Relaxed crystal structures

NiCuGa3 (P3m1), relaxed in r2SCAN:
{"group": "P3m1", "cell": {"a": 4.093, "c": 4.866}, "sites": [["Ga", "1a", 0, 0, 0], ["Ga", "1b", "1/3", "2/3", 0.5936], ["Ga", "1c", "2/3", "1/3", 0.3209], ["Ni", "1b", "1/3", "2/3", 0.0959], ["Cu", "1c", "2/3", "1/3", 0.8164]]}

NiCuZnGa (F-43m), relaxed in r2SCAN:
{"group": "F-43m", "cell": {"a": 5.8}, "sites": [["Ga", "4a", 0, 0, 0], ["Zn", "4b", 0.5, 0.5, 0.5], ["Ni", "4c", 0.25, 0.25, 0.25], ["Cu", "4d", 0.75, 0.75, 0.75]]}

NiCuZnAl (F-43m), relaxed in r2SCAN:
{"group": "F-43m", "cell": {"a": 5.788}, "sites": [["Al", "4a", 0, 0, 0], ["Zn", "4b", 0.5, 0.5, 0.5], ["Ni", "4c", 0.25, 0.25, 0.25], ["Cu", "4d", 0.75, 0.75, 0.75]]}

NiCuAl3 (P-3m1), relaxed in r2SCAN:
{"group": "P-3m1", "cell": {"a": 4.068, "c": 9.765}, "sites": [["Ni", "2d", "1/3", "2/3", 0.1777], ["Cu", "2d", "1/3", "2/3", 0.6759], ["Al", "2c", 0, 0, 0.2303], ["Al", "2d", "1/3", "2/3", 0.4242], ["Al", "2d", "1/3", "2/3", 0.93]]}

NiCuAl3 (P-3m1), relaxed in r2SCAN:
{"group": "P-3m1", "cell": {"a": 4.055, "c": 9.867}, "sites": [["Cu", "1a", 0, 0, 0], ["Cu", "1b", 0, 0, 0.5], ["Ni", "2d", "1/3", "2/3", 0.6598], ["Al", "2c", 0, 0, 0.2454], ["Al", "2d", "1/3", "2/3", 0.4021], ["Al", "2d", "1/3", "2/3", 0.9104]]}

NiCuAl3 (I4mm), relaxed in r2SCAN:
{"group": "I4mm", "cell": {"a": 2.814, "c": 16.604}, "sites": [["Al", "2a", 0, 0, 0], ["Al", "2a", 0, 0, 0.178], ["Al", "2a", 0, 0, 0.8029], ["Ni", "2a", 0, 0, 0.5876], ["Cu", "2a", 0, 0, 0.4018]]}

Fe2Al3 (I4/mmm), no spin, relaxed in r2SCAN:
{"group": "I4/mmm", "cell": {"a": 2.918, "c": 14.203}, "sites": [["Fe", "4e", 0, 0, 0.399], ["Al", "2a", 0, 0, 0], ["Al", "4e", 0, 0, 0.1883]]}
